Relaxed surfaces of TiV3C (Pnma)

Miller indices refer to the conventional cell with roughly a = 7.7 Å, b = 3.1 Å, c = 10.4 Å. A slab's termination, or an adsorbate's site, needn't be the most stable one. Unless it was free, the lattice is the bulk crystal's, which may come from another functional.

A (101) slab (8 C, 8 Ti and 24 V atoms), relaxed in r2SCAN:
40
Lattice="3.038 0 0 0 12.8692 0 0 0 26.2041" pbc="T T F"
V 0.76 5.61 7.432
V 0.76 12.438 7.825
Ti 0.76 2.945 8.087
Ti 0.76 8.845 8.268
C 2.279 4.593 8.522
V 2.279 6.814 8.927
V 2.279 11.029 9.097
V 2.279 0.767 9.203
C 2.279 8.845 9.946
V 0.76 5.099 9.951
C 0.76 12.307 10.046
V 2.279 3.273 10.274
V 0.76 10.177 10.744
V 0.76 7.532 10.812
V 0.76 1.456 11.075
C 0.76 3.698 11.749
Ti 2.279 12.248 11.834
Ti 2.279 5.425 12.231
V 2.279 8.845 12.247
V 2.279 2.48 12.757
V 0.76 10.389 13.447
V 0.76 4.025 13.957
Ti 0.76 7.445 13.973
Ti 0.76 0.621 14.37
C 2.279 9.171 14.455
V 2.279 11.413 15.129
V 2.279 5.337 15.392
V 2.279 2.692 15.46
V 0.76 9.596 15.93
C 2.279 0.562 16.158
C 0.76 4.024 16.258
V 2.279 7.77 16.254
V 0.76 12.103 17.002
V 0.76 1.84 17.107
V 0.76 6.055 17.277
C 0.76 8.276 17.682
Ti 2.279 4.024 17.936
Ti 2.279 9.924 18.117
V 2.279 0.431 18.379
V 2.279 7.259 18.773

A (101) slab with H added as an adsorbate (16 C, 1 H, 16 Ti and 48 V atoms), relaxed in r2SCAN with the first 40 atoms held:
81
Lattice="6.076 0 0 0 12.8692 0 0 0 26.2041" pbc="T T F"
V 0.76 5.61 6.182
V 3.798 5.61 6.182
V 0.76 12.438 6.575
V 3.798 12.438 6.575
Ti 0.76 2.945 6.837
Ti 3.798 2.945 6.837
Ti 0.76 8.845 7.018
Ti 3.798 8.845 7.018
C 2.279 4.593 7.272
C 5.317 4.593 7.272
V 2.279 6.814 7.677
V 5.317 6.814 7.677
V 2.279 11.029 7.847
V 5.317 11.029 7.847
V 2.279 0.767 7.953
V 5.317 0.767 7.953
V 0.76 5.099 8.701
V 3.798 5.099 8.701
C 2.279 8.845 8.696
C 5.317 8.845 8.696
C 0.76 12.307 8.796
C 3.798 12.307 8.796
V 2.279 3.273 9.024
V 5.317 3.273 9.024
V 0.76 10.177 9.494
V 3.798 10.177 9.494
V 0.76 7.532 9.562
V 3.798 7.532 9.562
V 0.76 1.456 9.825
V 3.798 1.456 9.825
C 0.76 3.698 10.499
C 3.798 3.698 10.499
Ti 2.279 12.248 10.584
Ti 5.317 12.248 10.584
Ti 2.279 5.425 10.981
Ti 5.317 5.425 10.981
V 2.279 8.845 10.997
V 5.317 8.845 10.997
V 2.279 2.48 11.507
V 5.317 2.48 11.507
V 0.76 10.389 12.193
V 3.798 10.391 12.195
V 0.76 4.017 12.707
V 3.798 4.017 12.709
Ti 0.76 7.445 12.718
Ti 3.798 7.447 12.72
Ti 0.76 0.627 13.123
Ti 3.798 0.629 13.119
C 2.278 9.173 13.202
C 5.317 9.173 13.202
V 2.275 11.415 13.869
V 5.321 11.415 13.869
V 2.282 5.339 14.134
V 5.313 5.339 14.134
V 2.275 2.688 14.229
V 5.32 2.688 14.229
V 0.76 9.597 14.676
V 3.798 9.597 14.675
C 2.275 0.568 14.912
C 5.32 0.568 14.912
C 0.76 4.039 14.985
C 3.798 4.029 15.01
V 2.277 7.776 14.998
V 5.318 7.776 14.998
V 0.76 12.099 15.747
V 3.798 12.103 15.733
V 0.76 1.841 15.908
V 3.798 1.831 15.867
V 0.76 6.056 16.013
V 3.798 6.074 16.011
C 0.76 8.278 16.428
C 3.798 8.289 16.424
Ti 2.281 4.034 16.674
Ti 5.314 4.034 16.674
Ti 2.276 9.925 16.866
Ti 5.319 9.925 16.866
V 2.312 0.357 17.139
V 5.283 0.357 17.139
H 0.76 2.905 17.407
V 2.286 7.268 17.515
V 5.309 7.268 17.515

A (101) slab with H added as an adsorbate (16 C, 1 H, 16 Ti and 48 V atoms), relaxed in r2SCAN with the first 40 atoms held:
81
Lattice="6.076 0 0 0 12.8692 0 0 0 26.2041" pbc="T T F"
V 0.76 5.61 6.182
V 3.798 5.61 6.182
V 0.76 12.438 6.575
V 3.798 12.438 6.575
Ti 0.76 2.945 6.837
Ti 3.798 2.945 6.837
Ti 0.76 8.845 7.018
Ti 3.798 8.845 7.018
C 2.279 4.593 7.272
C 5.317 4.593 7.272
V 2.279 6.814 7.677
V 5.317 6.814 7.677
V 2.279 11.029 7.847
V 5.317 11.029 7.847
V 2.279 0.767 7.953
V 5.317 0.767 7.953
V 0.76 5.099 8.701
V 3.798 5.099 8.701
C 2.279 8.845 8.696
C 5.317 8.845 8.696
C 0.76 12.307 8.796
C 3.798 12.307 8.796
V 2.279 3.273 9.024
V 5.317 3.273 9.024
V 0.76 10.177 9.494
V 3.798 10.177 9.494
V 0.76 7.532 9.562
V 3.798 7.532 9.562
V 0.76 1.456 9.825
V 3.798 1.456 9.825
C 0.76 3.698 10.499
C 3.798 3.698 10.499
Ti 2.279 12.248 10.584
Ti 5.317 12.248 10.584
Ti 2.279 5.425 10.981
Ti 5.317 5.425 10.981
V 2.279 8.845 10.997
V 5.317 8.845 10.997
V 2.279 2.48 11.507
V 5.317 2.48 11.507
V 0.76 10.386 12.196
V 3.798 10.386 12.196
V 0.76 4.027 12.706
V 3.798 4.023 12.701
Ti 0.76 7.443 12.737
Ti 3.798 7.444 12.737
Ti 0.76 0.625 13.113
Ti 3.798 0.624 13.113
C 2.279 9.171 13.208
C 5.316 9.171 13.208
V 2.279 11.415 13.877
V 5.316 11.415 13.877
V 2.284 5.338 14.134
V 5.311 5.338 14.134
V 2.277 2.697 14.205
V 5.318 2.697 14.205
V 0.76 9.603 14.674
V 3.798 9.602 14.689
C 2.278 0.569 14.901
C 5.317 0.569 14.901
C 0.76 4.036 15.002
C 3.798 4.03 14.998
V 2.299 7.778 15.033
V 5.296 7.778 15.033
V 0.76 12.114 15.744
V 3.798 12.113 15.748
V 0.76 1.845 15.852
V 3.798 1.849 15.85
V 3.798 6.038 16.022
V 0.76 6.082 16.009
C 0.76 8.314 16.405
C 3.798 8.268 16.498
Ti 2.287 4.038 16.676
Ti 5.308 4.038 16.676
Ti 2.289 9.961 16.853
Ti 5.306 9.961 16.853
V 2.278 0.451 17.125
V 5.317 0.451 17.125
V 2.152 7.295 17.582
V 5.443 7.295 17.582
H 0.76 7.169 18.778

A (001) slab (4 C, 4 Ti and 12 V atoms), relaxed in r2SCAN:
20
Lattice="3.038 0 0 0 7.6484 0 0 0 24.5849" pbc="T T F"
Ti 2.279 2.125 7.627
V 2.279 7.325 7.925
C 0.76 0.974 8.679
V 2.279 4.946 9.263
V 0.76 2.965 9.545
V 0.76 6.764 9.825
V 2.279 1.049 10.173
C 0.76 4.842 10.9
V 2.279 3.412 11.463
Ti 2.279 6.244 11.948
Ti 0.76 1.404 12.637
V 0.76 4.236 13.122
C 2.279 2.806 13.685
V 0.76 6.599 14.411
V 2.279 0.885 14.76
V 2.279 4.683 15.04
V 0.76 2.702 15.322
C 2.279 6.674 15.906
V 0.76 0.324 16.66
Ti 0.76 5.523 16.958

A (102) slab (12 C, 12 Ti and 36 V atoms), relaxed in r2SCAN:
60
Lattice="3.038 0 0 0 18.4691 0 0 0 26.7829" pbc="T T F"
V 2.279 17.933 7.432
V 2.279 2.104 7.491
V 2.279 7.858 7.741
Ti 0.76 13.132 8.027
V 0.76 9.682 8.143
V 2.279 15.537 8.131
Ti 2.279 4.673 8.618
C 0.76 16.992 8.727
V 0.76 0.709 8.819
C 0.76 2.986 8.765
V 2.279 11.381 9.288
C 2.279 9.01 9.544
C 2.279 13.649 9.602
Ti 0.76 7.243 9.751
V 0.76 15.172 9.933
V 2.279 2.201 10.062
Ti 2.279 17.495 10.331
V 0.76 4.101 10.657
V 0.76 10.001 10.743
V 0.76 12.68 10.836
V 2.279 5.781 11.664
V 2.279 8.451 11.74
V 2.279 14.365 11.807
Ti 0.76 0.995 12.227
V 2.279 3.301 12.483
V 0.76 16.208 12.46
Ti 2.279 11.151 12.829
C 0.76 4.8 12.875
C 0.76 9.388 12.973
V 0.76 7.054 13.153
V 2.279 17.75 13.63
C 2.279 15.416 13.81
C 2.279 1.535 13.908
Ti 0.76 13.653 13.954
V 0.76 3.033 14.3
V 2.279 8.596 14.323
Ti 2.279 5.34 14.556
V 0.76 10.439 14.976
V 0.76 16.352 15.043
V 0.76 0.554 15.119
V 2.279 12.124 15.947
V 2.279 14.803 16.04
V 2.279 2.234 16.126
Ti 0.76 7.309 16.452
V 0.76 4.134 16.721
V 2.279 9.632 16.85
Ti 2.279 17.561 17.032
C 0.76 11.155 17.181
C 0.76 15.793 17.239
V 0.76 13.423 17.495
C 2.279 3.349 18.018
V 2.279 5.625 17.963
C 2.279 7.812 18.056
Ti 0.76 1.661 18.165
V 2.279 15.122 18.64
V 0.76 9.267 18.652
Ti 2.279 11.671 18.756
V 0.76 16.946 19.042
V 0.76 4.231 19.292
V 0.76 6.871 19.351

A (100) slab (8 C, 8 Ti and 24 V atoms), relaxed in r2SCAN:
40
Lattice="3.038 0 0 0 10.3499 0 0 0 29.1949" pbc="T T F"
V 0.76 9.722 7.369
V 2.279 7.835 7.745
V 2.279 2.469 8.118
C 0.76 1.149 8.324
Ti 0.76 5.551 8.419
Ti 2.279 0.087 9.495
V 0.76 8.103 9.585
C 2.279 6.549 9.732
V 0.76 2.367 10.013
V 2.279 4.341 10.275
V 0.76 5.989 11.163
V 2.279 7.953 11.565
C 0.76 3.842 11.796
V 2.279 2.26 11.932
Ti 0.76 10.105 12.16
Ti 2.279 4.947 13.211
V 0.76 7.425 13.449
C 2.279 8.991 13.542
V 0.76 2.787 13.805
V 2.279 0.83 14.195
V 0.76 9.52 15
V 2.279 7.563 15.389
C 0.76 1.358 15.653
V 2.279 2.924 15.746
Ti 0.76 5.403 15.984
Ti 2.279 0.244 17.034
V 0.76 8.089 17.263
C 2.279 6.508 17.399
V 0.76 2.397 17.63
V 2.279 4.361 18.032
V 0.76 6.009 18.92
V 2.279 7.983 19.182
C 0.76 3.801 19.463
V 2.279 2.247 19.61
Ti 0.76 10.263 19.7
Ti 2.279 4.799 20.776
C 2.279 9.201 20.871
V 0.76 7.88 21.077
V 0.76 2.515 21.45
V 2.279 0.628 21.826

A (203) slab (20 C, 20 Ti and 60 V atoms), relaxed in r2SCAN:
100
Lattice="3.038 0 0 0 30.9024 0 0 0 30.1086" pbc="T T F"
V 0.76 29.316 7.49
V 0.76 22.693 8.425
V 2.279 -0.001 8.536
Ti 0.76 26.022 8.62
V 2.279 28.323 9.014
V 2.279 2.731 9.073
Ti 0.76 20.213 9.585
C 2.279 21.911 9.695
V 2.279 24.166 9.661
C 0.76 29.755 9.655
V 0.76 16.852 9.961
V 0.76 1.047 10.116
C 2.279 26.352 10.273
C 0.76 3.261 10.458
Ti 2.279 4.888 10.471
V 0.76 27.817 10.803
V 0.76 10.014 10.87
V 0.76 22.684 10.999
Ti 0.76 13.386 11.069
V 2.279 18.288 11.088
V 0.76 25.232 11.372
Ti 2.279 30.087 11.374
V 2.279 15.702 11.47
V 2.279 2.287 11.62
V 2.279 20.956 11.67
Ti 0.76 7.467 12.014
C 2.279 9.221 12.117
V 2.279 11.499 12.096
C 0.76 17.14 12.162
V 0.76 4.104 12.457
V 2.279 26.792 12.529
C 2.279 13.704 12.713
V 0.76 19.324 12.8
C 0.76 21.661 13.036
V 0.76 15.172 13.244
Ti 2.279 23.454 13.178
V 0.76 10.01 13.418
V 0.76 28.546 13.384
Ti 0.76 0.828 13.627
V 2.279 5.657 13.636
V 0.76 12.586 13.809
Ti 2.279 17.425 13.929
V 2.279 8.297 14.115
V 2.279 3.085 14.167
V 2.279 20.665 14.254
Ti 0.76 25.783 14.508
C 2.279 27.562 14.63
C 0.76 4.527 14.738
V 2.279 29.876 14.812
V 2.279 14.16 14.971
V 0.76 22.421 15.138
V 0.76 6.705 15.296
C 2.279 1.152 15.37
C 0.76 9.019 15.479
Ti 2.279 10.798 15.601
V 0.76 2.594 15.942
V 0.76 15.916 15.854
V 0.76 28.284 15.994
Ti 0.76 19.156 16.179
V 2.279 23.995 16.3
V 0.76 0.022 16.472
Ti 2.279 4.851 16.481
V 2.279 8.036 16.724
V 2.279 26.572 16.69
Ti 0.76 13.127 16.93
V 2.279 21.409 16.865
C 2.279 14.92 17.073
V 2.279 17.257 17.309
C 0.76 22.877 17.396
V 0.76 9.789 17.579
V 2.279 1.575 17.652
C 2.279 19.441 17.946
V 0.76 25.083 18.013
C 0.76 27.361 17.992
Ti 2.279 29.114 18.095
V 0.76 15.625 18.438
V 0.76 3.392 18.488
V 0.76 20.879 18.639
Ti 0.76 6.494 18.734
V 2.279 11.349 18.736
V 0.76 18.293 19.02
Ti 2.279 23.195 19.039
V 2.279 13.897 19.109
V 2.279 26.568 19.239
V 2.279 8.764 19.305
Ti 0.76 0.791 19.638
C 2.279 2.418 19.65
C 0.76 10.23 19.836
V 2.279 4.632 19.993
V 2.279 19.729 20.148
V 0.76 12.415 20.448
C 0.76 14.67 20.413
C 2.279 6.826 20.453
Ti 2.279 16.368 20.524
V 0.76 2.948 21.035
V 0.76 8.258 21.094
Ti 2.279 10.56 21.489
V 0.76 5.68 21.573
V 2.279 13.888 21.684
V 2.279 7.266 22.618

A (103) slab (16 C, 16 Ti and 48 V atoms), relaxed in r2SCAN:
80
Lattice="3.038 0 0 0 25.1713 0 0 0 29.8514" pbc="T T F"
V 0.76 22.041 7.465
V 2.279 1.44 7.655
V 2.279 23.869 7.978
Ti 2.279 3.819 8.357
C 0.76 2.33 8.856
V 0.76 0.154 9.181
V 2.279 21.557 9.218
C 0.76 23.111 9.397
Ti 0.76 19.243 9.549
V 2.279 1.8 10.245
V 0.76 3.836 10.44
V 0.76 15.989 10.397
V 2.279 8.576 10.844
Ti 2.279 23.973 10.937
V 2.279 5.799 11.016
C 2.279 20.063 11.018
V 2.279 17.781 11.109
V 0.76 21.626 11.076
Ti 2.279 11.033 11.581
C 2.279 15.628 11.831
C 0.76 9.477 12.041
V 0.76 7.263 12.283
Ti 0.76 13.935 12.271
V 2.279 3.492 12.359
C 0.76 5.041 12.446
V 0.76 19.347 12.401
Ti 0.76 1.136 12.566
V 0.76 16.782 12.825
V 2.279 21.21 13.021
V 0.76 23.158 13.289
V 2.279 8.874 13.433
V 0.76 10.854 13.712
Ti 2.279 5.863 14.002
V 2.279 15.372 14.017
C 2.279 1.994 14.107
V 0.76 3.553 14.2
V 2.279 24.898 14.232
V 2.279 12.696 14.354
Ti 2.279 18.232 14.647
C 2.279 22.624 14.767
C 0.76 16.491 15.084
Ti 0.76 20.883 15.205
V 0.76 1.248 15.498
V 0.76 14.217 15.619
V 2.279 10.391 15.652
C 0.76 11.95 15.744
Ti 0.76 8.08 15.849
V 0.76 23.743 15.834
V 2.279 3.09 16.139
V 0.76 5.07 16.419
V 2.279 15.957 16.562
V 0.76 17.905 16.83
V 2.279 22.333 17.027
Ti 2.279 12.808 17.285
C 2.279 8.903 17.405
V 0.76 10.451 17.492
V 2.279 19.769 17.45
Ti 2.279 0.009 17.58
V 2.279 6.681 17.569
C 2.279 4.467 17.811
C 0.76 23.487 18.021
Ti 0.76 2.911 18.27
V 0.76 21.334 18.743
V 0.76 8.145 18.835
V 2.279 17.489 18.776
C 0.76 19.052 18.833
Ti 0.76 15.142 18.914
V 0.76 5.368 19.008
V 2.279 10.108 19.412
V 2.279 23.126 19.454
V 0.76 12.144 19.606
Ti 2.279 19.872 20.302
C 2.279 16.004 20.455
V 0.76 17.558 20.633
V 2.279 13.79 20.671
C 2.279 11.614 20.996
Ti 0.76 10.125 21.494
V 0.76 15.246 21.873
V 0.76 12.503 22.197
V 2.279 17.074 22.386

A (105) slab (24 C, 24 Ti and 72 V atoms), relaxed in r2SCAN:
120
Lattice="3.038 0 0 0 39.6176 0 0 0 31.2937" pbc="T T F"
V 2.279 0.716 7.329
Ti 2.279 3.172 7.649
V 0.76 35.792 7.875
V 2.279 37.678 8.086
C 0.76 1.782 8.375
V 0.76 39.306 9.039
V 2.279 8.194 9.359
C 0.76 37.161 9.609
V 0.76 3.508 9.709
Ti 2.279 10.635 9.749
V 2.279 35.603 9.684
V 2.279 1.477 9.835
V 2.279 5.522 9.973
C 0.76 9.237 10.444
Ti 0.76 33.38 10.381
V 0.76 7.133 11.016
Ti 2.279 38.259 10.992
V 2.279 15.559 11.372
C 0.76 4.994 11.514
V 0.76 35.976 11.507
V 2.279 3.466 11.667
Ti 2.279 18.018 11.696
V 0.76 30.316 11.746
C 2.279 34.43 11.699
V 0.76 10.918 11.815
V 2.279 8.896 11.903
V 2.279 12.912 12.05
Ti 0.76 1.191 12.242
V 2.279 32.198 12.153
C 0.76 16.635 12.427
Ti 2.279 6.063 12.926
V 0.76 14.536 13.063
C 2.279 30.205 13.221
V 0.76 33.949 13.181
V 2.279 23.113 13.361
V 0.76 3.834 13.479
V 2.279 35.881 13.499
V 0.76 37.84 13.453
C 2.279 2.289 13.63
C 0.76 12.383 13.6
Ti 2.279 25.655 13.687
V 2.279 10.847 13.776
V 0.76 18.37 13.75
V 2.279 16.337 13.882
Ti 0.76 28.612 13.922
V 2.279 20.391 13.991
V 0.76 31.506 14.012
V 2.279 0.083 14.113
Ti 0.76 8.584 14.385
C 0.76 24.197 14.395
Ti 2.279 13.47 14.969
V 0.76 22.048 14.991
C 2.279 37.553 15
V 0.76 1.785 15.121
V 0.76 5.697 15.428
V 2.279 30.32 15.419
V 2.279 3.702 15.471
C 0.76 19.875 15.527
V 0.76 11.2 15.587
Ti 2.279 33.232 15.583
V 2.279 18.331 15.706
Ti 0.76 35.917 15.711
C 2.279 9.656 15.767
V 0.76 25.829 15.823
V 2.279 23.834 15.865
V 0.76 38.828 15.875
V 2.279 27.746 16.172
V 2.279 7.483 16.302
Ti 0.76 16.061 16.325
C 0.76 31.595 16.294
C 2.279 5.334 16.899
Ti 2.279 20.947 16.908
V 0.76 29.448 17.18
V 0.76 9.14 17.303
V 2.279 37.643 17.281
Ti 2.279 0.919 17.372
V 0.76 13.194 17.411
V 2.279 11.161 17.543
V 0.76 18.684 17.518
Ti 0.76 3.876 17.607
C 2.279 17.148 17.694
C 0.76 27.242 17.663
V 2.279 25.697 17.814
V 2.279 31.308 17.841
V 0.76 33.268 17.794
V 0.76 6.418 17.933
V 2.279 35.199 18.113
C 0.76 38.944 18.073
V 2.279 14.995 18.231
Ti 0.76 23.468 18.368
C 2.279 12.896 18.866
Ti 2.279 28.34 19.052
V 0.76 36.951 19.14
V 0.76 16.619 19.244
V 0.76 20.635 19.391
V 2.279 18.613 19.478
V 2.279 38.832 19.548
Ti 0.76 11.513 19.598
V 0.76 26.065 19.627
C 0.76 34.719 19.595
C 2.279 24.537 19.78
V 2.279 33.172 19.787
V 0.76 13.972 19.922
V 2.279 22.398 20.278
Ti 0.76 30.89 20.301
C 2.279 20.294 20.849
Ti 2.279 35.769 20.913
V 0.76 24.009 21.321
Ti 0.76 18.896 21.545
V 0.76 28.054 21.459
V 2.279 26.023 21.585
V 0.76 33.546 21.61
C 2.279 31.987 21.684
V 0.76 21.337 21.935
V 2.279 29.843 22.254
C 2.279 27.749 22.919
V 0.76 31.47 23.208
V 2.279 33.357 23.419
Ti 0.76 26.359 23.645
V 0.76 28.815 23.964
